Relaxed structures from a DFT study of randomly placed Ta vacancies in TaC (Fm-3m); 2.9 per 100 lattice sites, or 6% of the Ta sites

They can include metastable forms, forms that only their symmetry keeps from distorting, and reference structures, such as a clean host or a free molecule. Many lattices were held, and may come from another functional. Learned potentials proposed many of the starting structures, and made any amorphous part.

A periodic cell (104 C and 98 Ta atoms), relaxed in PBEsol with the lattice free:
202
Lattice="6.649 -8.8652 6.6447 -11.0843 -6.651 -0.0002 4.4334 -6.6509 -11.0778" pbc="T T T"
C -4.43 -15.554 -8.854
C -2.19 -13.296 -8.854
Ta 0.043 -13.304 -8.873
Ta -2.286 -11.117 -8.869
C -0.013 -11.078 -8.853
Ta 2.226 -11.073 -8.87
C -4.448 -11.044 -8.867
C -2.237 -8.865 -8.86
C 2.23 -8.861 -8.873
Ta 4.489 -8.81 -8.865
C 4.413 -6.658 -8.866
Ta -0.006 -8.816 -8.824
Ta 2.136 -6.643 -8.834
Ta -4.377 -15.521 -6.672
Ta -0.058 -15.516 -6.686
Ta -2.264 -13.261 -6.692
Ta -4.429 -11.119 -6.698
C -2.214 -11.063 -6.652
C -4.438 -8.867 -6.659
Ta -2.169 -8.824 -6.657
Ta 2.155 -8.807 -6.695
C 2.252 -6.652 -6.652
Ta 4.534 -6.679 -6.69
C 0.071 -17.663 -6.648
C -2.215 -15.492 -6.646
C 2.215 -15.52 -6.641
C -4.414 -13.304 -6.618
C -0.007 -13.313 -6.644
Ta 2.214 -13.307 -6.637
C 4.429 -13.295 -6.638
Ta 6.655 -13.256 -6.634
C -6.657 -11.094 -6.647
Ta 0.004 -11.129 -6.644
C 2.192 -11.075 -6.641
Ta 4.375 -11.056 -6.649
C 6.61 -11.08 -6.643
C -0.003 -8.89 -6.649
C 4.431 -8.868 -6.648
Ta 2.177 -4.511 -6.644
Ta -0.03 -17.737 -4.476
C -0.002 -15.527 -4.464
Ta 6.653 -15.51 -4.503
Ta 8.921 -13.267 -4.511
Ta 6.714 -11.076 -4.471
Ta -4.451 -8.857 -4.457
C 2.21 -8.864 -4.461
Ta -2.173 -6.658 -4.484
C 4.438 -6.654 -4.453
Ta 0.004 -4.5 -4.482
Ta 2.163 -19.987 -4.424
C -0.003 -19.949 -4.423
C -2.212 -17.74 -4.425
C 2.209 -17.741 -4.432
Ta 4.439 -17.718 -4.421
C 6.652 -17.732 -4.423
Ta -2.17 -15.555 -4.445
C -4.438 -15.525 -4.437
Ta 2.158 -15.521 -4.397
C 4.426 -15.515 -4.416
C 8.871 -15.507 -4.428
Ta -0.011 -13.35 -4.387
Ta -4.413 -13.32 -4.373
C -2.216 -13.303 -4.439
C 2.207 -13.292 -4.425
Ta 4.419 -13.305 -4.423
C 6.659 -13.289 -4.425
Ta -6.645 -11.097 -4.445
C -4.434 -11.086 -4.447
Ta -2.217 -11.074 -4.429
C -0.009 -11.083 -4.432
C 4.434 -11.08 -4.435
Ta 2.195 -11.027 -4.385
C -6.658 -8.87 -4.44
C -2.221 -8.868 -4.434
Ta 4.37 -8.861 -4.406
Ta 0.032 -8.816 -4.434
C -4.433 -6.653 -4.437
C 0 -6.653 -4.414
Ta 2.183 -6.692 -4.441
C 2.218 -4.433 -4.435
Ta 0.03 -20.037 -2.188
C -0.009 -17.774 -2.228
Ta -2.155 -17.704 -2.177
Ta 2.139 -17.648 -2.223
Ta -4.424 -15.518 -2.231
C -2.227 -15.526 -2.223
C 2.234 -15.517 -2.222
Ta 4.521 -15.508 -2.175
C 6.651 -15.505 -2.244
Ta -2.155 -13.35 -2.223
Ta 2.168 -13.385 -2.211
C -4.434 -13.304 -2.223
C 0 -13.264 -2.216
C 4.424 -13.29 -2.216
Ta 6.66 -13.317 -2.187
C 8.88 -13.297 -2.226
C -6.658 -11.087 -2.233
Ta -4.452 -11.096 -2.229
C -2.211 -11.084 -2.217
C 2.211 -11.106 -2.22
C 6.652 -11.075 -2.224
Ta 0.045 -10.986 -2.222
Ta 4.379 -11.04 -2.223
C -4.454 -8.872 -2.219
Ta -2.267 -8.854 -2.218
C -0.033 -8.85 -2.218
C 4.44 -8.87 -2.223
C -8.874 -8.847 -2.21
Ta -6.661 -8.844 -2.219
Ta -4.433 -6.652 -2.198
C -2.208 -6.66 -2.223
Ta 0.056 -6.689 -2.177
Ta 4.36 -6.696 -2.235
C -6.661 -6.646 -2.188
C 2.212 -6.626 -2.218
Ta -2.207 -4.455 -2.214
C 0.013 -4.459 -2.218
Ta 2.225 -4.39 -2.225
Ta 0.01 -2.267 -2.216
Ta -4.446 -13.309 -0.068
Ta -0.014 -13.337 -0.053
Ta 2.222 -11.042 -0.051
C -2.229 -17.741 -0.003
Ta -0.017 -17.69 -0.043
C -4.441 -15.495 -0.005
Ta -2.167 -15.496 -0.031
C -0.014 -15.513 0.023
Ta 2.122 -15.514 -0.048
C 4.398 -15.514 -0.006
Ta 4.478 -13.353 -0.015
C -2.229 -13.289 0.001
C 2.219 -13.294 -0.01
C 6.654 -13.256 -0.011
Ta -6.655 -11.093 -0.038
C -4.439 -11.084 0.016
Ta -2.233 -11.081 -0.006
C -0.003 -11.087 -0.007
C 4.441 -11.083 -0.01
Ta 6.651 -11.012 -0.006
C -6.66 -8.873 0.011
Ta -4.457 -8.869 0.024
C -2.218 -8.876 -0.003
Ta 0.056 -8.864 -0.039
C 2.22 -8.873 0.028
Ta 4.378 -8.847 -0.043
Ta -6.704 -6.652 0.041
C -4.44 -6.651 0.005
Ta -2.209 -6.668 0.011
Ta 2.235 -6.702 -0.034
C -8.874 -6.643 -0.018
C 0.012 -6.649 0.013
C 4.435 -6.643 0.009
C -6.655 -4.43 0.009
Ta -4.422 -4.436 0.021
C -2.204 -4.438 -0.005
Ta 0.025 -4.44 0.025
C 2.224 -4.432 0.007
Ta -2.215 -2.212 0.013
C 0.008 -2.221 -0.001
Ta -8.863 -8.814 0.057
Ta -2.224 -17.714 2.185
Ta -4.443 -15.455 2.245
C -2.225 -15.505 2.202
C -4.439 -13.29 2.2
C -0.001 -13.299 2.213
Ta 2.225 -13.313 2.187
C 4.44 -13.306 2.208
C -6.655 -11.091 2.201
C -2.223 -11.087 2.223
Ta 0.018 -11.093 2.216
C 2.224 -11.089 2.201
Ta 4.438 -11.085 2.201
C 6.65 -11.086 2.21
C -4.436 -8.878 2.212
Ta -2.204 -8.873 2.219
C 0.007 -8.877 2.213
C 4.436 -8.86 2.215
Ta -0.014 -6.669 2.221
C 2.229 -6.664 2.219
C -2.207 -6.647 2.228
C 0.014 -4.43 2.228
Ta -0.011 -15.504 2.263
Ta -2.266 -13.296 2.26
Ta -4.483 -11.121 2.324
Ta -6.689 -8.87 2.259
Ta 2.225 -8.858 2.287
Ta 4.476 -6.62 2.337
Ta 2.269 -4.488 2.264
C -4.429 -15.551 4.426
Ta -2.27 -15.483 4.393
C -2.176 -13.302 4.432
C 2.237 -13.306 4.426
Ta -2.242 -11.138 4.446
C 0.004 -11.089 4.432
Ta 2.235 -11.097 4.43
C 4.447 -11.093 4.425
Ta -0.01 -8.871 4.443
C 2.218 -8.872 4.433
Ta 4.496 -8.866 4.438
C 4.364 -6.727 4.437
Ta 0.05 -13.313 4.452
Ta -4.401 -15.49 6.643

A periodic cell (104 C and 98 Ta atoms), relaxed in PBEsol with the lattice free:
202
Lattice="-11.0759 0.0005 -6.6479 -4.4334 8.8659 8.8683 4.4323 8.8649 -8.8678" pbc="T T T"
Ta -4.417 8.822 -13.313
C -6.654 8.857 -13.308
Ta -8.861 6.733 -11.052
C -6.648 6.654 -11.083
C -4.44 8.859 -11.068
C 0.008 8.857 -11.112
C -6.653 11.082 -11.075
Ta -4.428 11.066 -11.076
Ta -4.44 6.643 -11.017
Ta -6.716 8.883 -11.038
Ta -2.168 8.853 -11.029
Ta -8.865 4.343 -8.92
C -6.651 4.435 -8.867
C -8.864 6.609 -8.873
Ta -6.723 6.699 -8.859
Ta -2.164 6.688 -8.859
C -6.666 8.875 -8.867
C -2.221 8.866 -8.863
C 2.255 8.858 -8.891
Ta -2.14 11.041 -8.869
C -4.434 11.073 -8.855
C -8.867 11.155 -8.944
C -6.651 13.293 -8.862
C -4.447 6.661 -8.847
Ta -4.439 8.881 -8.844
Ta -6.776 11.066 -8.83
Ta -8.895 13.327 -8.795
Ta 2.164 8.869 -6.757
Ta -11.071 4.419 -6.654
C -8.868 4.437 -6.656
Ta -6.663 4.431 -6.654
Ta -2.206 4.434 -6.656
Ta -8.869 6.64 -6.692
C 2.219 6.648 -6.656
Ta -4.436 6.671 -6.666
Ta 0.001 6.691 -6.7
Ta -10.982 8.922 -6.683
Ta -6.773 8.907 -6.681
C -4.436 8.879 -6.655
Ta -2.136 8.868 -6.682
C -6.618 11.085 -6.656
Ta 0.006 11.073 -6.663
C 2.224 11.074 -6.664
Ta -6.77 13.3 -6.66
C -6.652 2.205 -6.646
Ta -8.85 2.254 -6.589
C -4.435 4.437 -6.638
C -6.65 6.666 -6.646
C -2.219 6.656 -6.642
C -8.871 8.799 -6.578
C 0.013 8.865 -6.622
Ta -4.384 11.084 -6.647
C -2.191 11.081 -6.645
Ta -10.995 13.293 -6.611
C -8.881 13.312 -6.642
C -4.428 13.291 -6.646
Ta -2.128 13.295 -6.607
C -6.604 15.51 -6.649
Ta -4.437 8.882 -4.46
C 2.206 8.877 -4.482
Ta -6.716 11.089 -4.501
Ta -8.863 13.303 -4.513
Ta -11.041 15.521 -4.483
Ta -6.708 15.51 -4.49
Ta -11.072 2.202 -4.444
C -8.867 2.2 -4.409
Ta -6.643 2.204 -4.418
C -4.446 2.205 -4.433
C -11.078 4.431 -4.427
Ta -8.848 4.427 -4.413
C -6.645 4.432 -4.435
Ta -4.443 4.437 -4.416
C -2.212 4.432 -4.436
Ta 0.049 4.405 -4.433
C 2.221 4.465 -4.443
Ta -11.063 6.649 -4.434
C 0.008 6.645 -4.438
C -8.867 6.651 -4.417
Ta -6.664 6.659 -4.434
C -4.427 6.66 -4.443
Ta -2.193 6.65 -4.429
C -11.074 8.874 -4.427
Ta -8.869 8.919 -4.433
C -6.658 8.878 -4.442
C -2.201 8.874 -4.436
Ta -11.071 11.086 -4.433
C -8.873 11.085 -4.372
C -4.426 11.09 -4.447
Ta -2.123 11.116 -4.415
C 0.014 11.062 -4.435
Ta 2.172 11.082 -4.44
C -11.086 13.302 -4.423
C -6.67 13.298 -4.438
Ta -4.485 13.305 -4.443
C -2.247 13.298 -4.431
C -8.875 15.513 -4.377
C -4.426 15.51 -4.436
Ta 0.055 8.841 -4.344
C -6.65 2.207 -2.207
Ta -4.437 2.161 -2.178
C -2.208 2.211 -2.229
Ta 0.055 2.208 -2.248
C -13.256 4.434 -2.242
Ta -11.058 4.411 -2.199
C -8.855 4.429 -2.197
Ta -6.644 4.434 -2.213
C -4.419 4.425 -2.233
Ta -2.202 4.439 -2.217
C 0.002 4.434 -2.22
C -11.085 6.649 -2.215
Ta -8.864 6.656 -2.19
C -6.653 6.65 -2.217
Ta -4.441 6.665 -2.226
C -2.207 6.656 -2.223
Ta 0.06 6.688 -2.201
Ta -11.144 8.919 -2.204
C -8.874 8.87 -2.203
Ta -6.635 8.87 -2.211
C -4.432 8.874 -2.225
Ta -2.249 8.879 -2.216
C -0.009 8.876 -2.204
C -11.046 11.083 -2.213
Ta -8.817 11.101 -2.15
C -6.644 11.089 -2.224
Ta -4.471 11.089 -2.25
C -2.203 11.089 -2.231
Ta 0.102 11.105 -2.206
Ta -11.122 13.255 -2.214
C -8.878 13.301 -2.213
Ta -6.664 13.307 -2.208
C -4.421 13.302 -2.222
Ta -2.131 13.295 -2.248
C 0.011 13.303 -2.186
C -6.663 15.515 -2.221
Ta -4.453 15.545 -2.187
C -2.209 15.507 -2.218
Ta 0.052 15.477 -2.211
Ta -4.427 4.479 -0.066
Ta -2.243 11.087 -0.057
C -4.416 2.24 0
Ta -2.259 2.17 -0.024
C 0.003 2.197 -0.004
Ta -8.848 4.413 0.026
C -6.639 4.424 0.014
C -2.213 4.431 -0.003
Ta -11.144 6.643 0.036
C -8.867 6.642 0.013
Ta -6.62 6.648 -0.002
C -13.296 6.654 -0.042
C -4.413 6.665 0.009
Ta -2.208 6.676 0.001
C -0.001 6.663 0.003
Ta -13.29 8.862 -0.004
C -11.079 8.855 0
Ta -8.86 8.858 0.021
C -6.656 8.865 0.003
Ta -4.445 8.868 0.005
C -2.201 8.878 0.003
C -13.299 11.058 0.027
Ta -11.146 11.07 -0.032
C -8.874 11.083 0.017
Ta -6.621 11.08 0.026
C -4.425 11.068 0
C -0.026 11.086 0.001
Ta -8.863 13.312 0.02
C -6.654 13.306 -0.001
Ta -4.45 13.252 -0.01
C -2.215 13.298 -0.003
C -4.436 15.491 -0.005
Ta -2.293 15.532 -0.017
C -0.043 15.51 0.004
C -4.417 4.429 2.182
Ta -2.267 4.409 2.229
Ta -8.811 6.63 2.213
C -6.623 6.642 2.232
C -2.205 6.651 2.21
Ta -15.415 8.806 2.197
Ta -11.134 8.821 2.21
C -13.284 8.881 2.221
C -8.862 8.857 2.212
Ta -6.623 8.866 2.222
C -4.415 8.866 2.228
Ta -2.212 8.924 2.249
Ta -8.888 11.073 2.195
C -6.648 11.082 2.234
C -2.209 11.09 2.177
C -4.424 13.308 2.215
Ta -4.428 6.616 2.265
Ta -4.391 11.089 2.272
Ta -2.224 13.255 2.256
Ta -2.255 6.554 4.397
C -4.421 6.684 4.438
Ta -8.876 8.839 4.388
C -2.215 8.833 4.43
C -11.078 8.853 4.438
C -6.645 8.861 4.436
Ta -6.699 11.084 4.438
C -4.464 11.093 4.44
Ta -6.57 6.61 4.452
Ta -4.372 8.944 4.451
C -4.436 8.856 6.649
Ta -6.696 8.856 6.687

A periodic cell (104 C and 98 Ta atoms), relaxed in PBEsol with the lattice free:
202
Lattice="0.0022 -8.8678 8.8735 -4.4299 8.8635 8.868 -13.2922 -2.2147 -2.2194" pbc="T T T"
Ta -13.282 -4.432 0.001
C -13.271 -2.212 -0.002
Ta -11.08 -2.228 -0.002
C -8.853 -2.227 -0.012
Ta -8.811 -0.021 -0.011
Ta -6.642 -2.212 0.093
Ta -4.508 0.027 0.058
C -13.31 -4.44 2.22
Ta -11.129 -4.437 2.212
C -8.901 -4.445 2.199
Ta -13.306 -2.206 2.221
C -11.065 -2.227 2.207
Ta -8.758 -2.235 2.203
C -6.643 -2.226 2.22
Ta -4.525 -2.218 2.225
C -2.228 -2.209 2.233
C -13.298 0.011 2.213
Ta -11.107 -0.02 2.205
C -8.893 -0.027 2.218
C -4.405 0.008 2.222
Ta -2.169 0.009 2.224
Ta -8.813 2.17 2.203
Ta -4.521 2.197 2.219
C -2.227 2.219 2.23
Ta -6.655 -2.253 4.348
C -13.283 -6.651 4.439
C -8.865 -6.653 4.391
Ta -6.715 -6.602 4.438
Ta -8.811 -4.464 4.376
Ta -4.454 -4.462 4.419
Ta -13.3 -4.436 4.443
C -11.069 -4.44 4.434
C -2.223 -4.398 4.439
C -13.286 -2.224 4.437
Ta -11.053 -2.231 4.413
C -8.853 -2.217 4.411
C -4.441 -2.214 4.448
Ta -2.209 -2.166 4.44
Ta -13.299 -0.007 4.435
C -11.07 -0.009 4.425
Ta -8.803 -0.023 4.358
Ta -4.496 0.003 4.39
C -2.241 0.015 4.438
Ta -15.506 2.218 4.423
C -13.281 2.209 4.424
Ta -11.05 2.21 4.41
C -8.862 2.199 4.444
Ta -6.671 2.197 4.394
C -4.444 2.214 4.43
Ta -2.199 2.206 4.416
C -6.656 4.424 4.431
Ta -11.011 -6.644 4.465
C -6.647 -4.439 4.484
C -6.648 -0.006 4.479
C -13.278 -8.859 6.648
C -8.844 -8.913 6.641
Ta -11.013 -8.818 6.649
Ta -6.686 -8.802 6.605
Ta -4.374 -6.643 6.597
Ta -2.222 -4.476 6.601
C -8.858 -4.367 6.56
C -2.232 -2.226 6.65
C -13.28 -0.01 6.649
Ta -11.045 -0.002 6.644
C -8.856 0.013 6.643
C -15.5 2.205 6.646
C -6.65 2.216 6.646
Ta -4.442 2.212 6.644
Ta -15.507 4.42 6.643
C -13.28 4.411 6.638
Ta -11.055 4.437 6.599
C -4.444 4.437 6.649
Ta -13.267 6.591 6.63
Ta -13.269 -11.071 6.653
C -11.076 -6.651 6.651
Ta -13.339 -6.648 6.654
C -6.634 -6.646 6.658
C -2.211 -6.648 6.68
Ta -10.939 -4.474 6.675
Ta -6.751 -4.475 6.737
C -13.267 -4.445 6.654
C -4.458 -4.437 6.661
Ta -13.265 -2.242 6.657
C -11.058 -2.229 6.65
Ta -8.849 -2.224 6.651
C -6.658 -2.227 6.66
Ta -4.467 -2.236 6.674
Ta -15.51 -0.012 6.665
Ta -6.67 -0.011 6.701
C -4.448 -0.009 6.656
Ta -2.227 0.001 6.658
Ta -13.28 2.221 6.66
C -11.071 2.214 6.65
Ta -8.862 2.215 6.66
C -2.227 2.215 6.653
C -8.864 4.446 6.669
Ta -6.674 4.438 6.659
Ta -8.882 6.68 6.708
C -6.65 -8.863 8.83
Ta -10.94 -6.62 8.837
C -8.86 -2.124 8.795
C -11.073 4.435 8.826
Ta -13.267 -8.852 8.868
C -11.053 -8.866 8.865
C -2.222 -8.86 8.877
C -8.85 -6.743 8.933
Ta -6.725 -6.65 8.873
Ta -2.215 -6.655 8.931
C -13.264 -6.646 8.858
C -4.443 -6.647 8.867
Ta -13.334 -4.438 8.865
C -11.063 -4.443 8.859
C -6.663 -4.433 8.888
Ta -4.39 -4.447 8.885
C -2.222 -4.437 8.865
Ta -10.969 -2.273 8.901
Ta -6.755 -2.25 8.93
Ta -15.507 -2.213 8.869
C -13.263 -2.228 8.868
C -4.463 -2.223 8.876
Ta -2.222 -2.221 8.86
C -15.501 -0.004 8.877
Ta -13.256 -0.029 8.861
C -11.06 -0.004 8.869
C -6.653 0.005 8.897
Ta -4.452 -0.004 8.886
C -2.216 -0.008 8.873
Ta -15.518 2.204 8.866
C -13.28 2.204 8.85
C -8.857 2.232 8.887
Ta -6.662 2.24 8.864
C -4.441 2.214 8.878
Ta -11.049 2.259 8.928
C -15.487 4.421 8.864
Ta -13.235 4.432 8.906
Ta -8.909 4.444 8.934
C -6.652 4.444 8.886
Ta -4.427 4.427 8.869
C -4.436 6.65 8.87
C -8.862 6.668 8.896
Ta -6.649 6.66 8.896
Ta -8.86 0.013 8.951
Ta -13.226 2.244 11.026
C -11.059 -6.659 11.069
Ta -13.281 -6.638 11.066
C -6.655 -6.62 11.084
Ta -15.525 -4.421 11.086
C -13.272 -4.437 11.07
Ta -10.951 -4.417 11.055
Ta -6.762 -4.369 11.053
C -4.461 -4.436 11.088
Ta -2.22 -4.443 11.099
C -15.524 -2.21 11.083
Ta -13.326 -2.236 11.081
C -11.068 -2.239 11.074
C -6.641 -2.206 11.098
Ta -4.387 -2.215 11.086
C -2.215 -2.221 11.088
Ta -11.03 -0.075 11.1
Ta -15.448 -0.002 11.083
C -13.254 -0.006 11.083
Ta -6.692 0.015 11.129
C -4.447 0 11.098
C -8.856 0.052 11.105
C -15.499 2.211 11.087
C -11.074 2.184 11.097
C -6.652 2.229 11.077
Ta -4.481 2.211 11.137
Ta -8.875 2.309 11.14
Ta -6.602 4.41 11.147
C -4.419 4.427 11.097
C -8.831 4.455 11.106
C -8.858 -4.527 11.159
Ta -11.012 -2.224 13.243
C -15.502 -4.434 13.301
Ta -13.269 -4.446 13.269
C -11.065 -4.439 13.273
Ta -8.857 -4.393 13.294
Ta -4.452 -4.441 13.291
C -2.222 -4.433 13.306
Ta -15.502 -2.219 13.301
C -13.276 -2.219 13.296
Ta -6.699 -2.246 13.258
C -4.454 -2.216 13.305
C -15.5 0.002 13.301
Ta -13.274 0.038 13.325
C -11.064 0.004 13.291
Ta -8.834 0.03 13.266
C -6.653 -0.022 13.316
Ta -4.465 0.046 13.311
C -8.888 2.225 13.308
C -4.402 2.216 13.313
Ta -4.469 4.378 13.321
C -8.855 -2.204 13.364
C -15.483 -2.216 15.519
C -11.072 -2.212 15.52
C -6.657 -2.208 15.529
Ta -4.445 -2.215 15.521
C -8.869 0.012 15.531
Ta -6.655 0.04 15.491
C -4.435 0 15.523
Ta -4.472 2.215 15.491
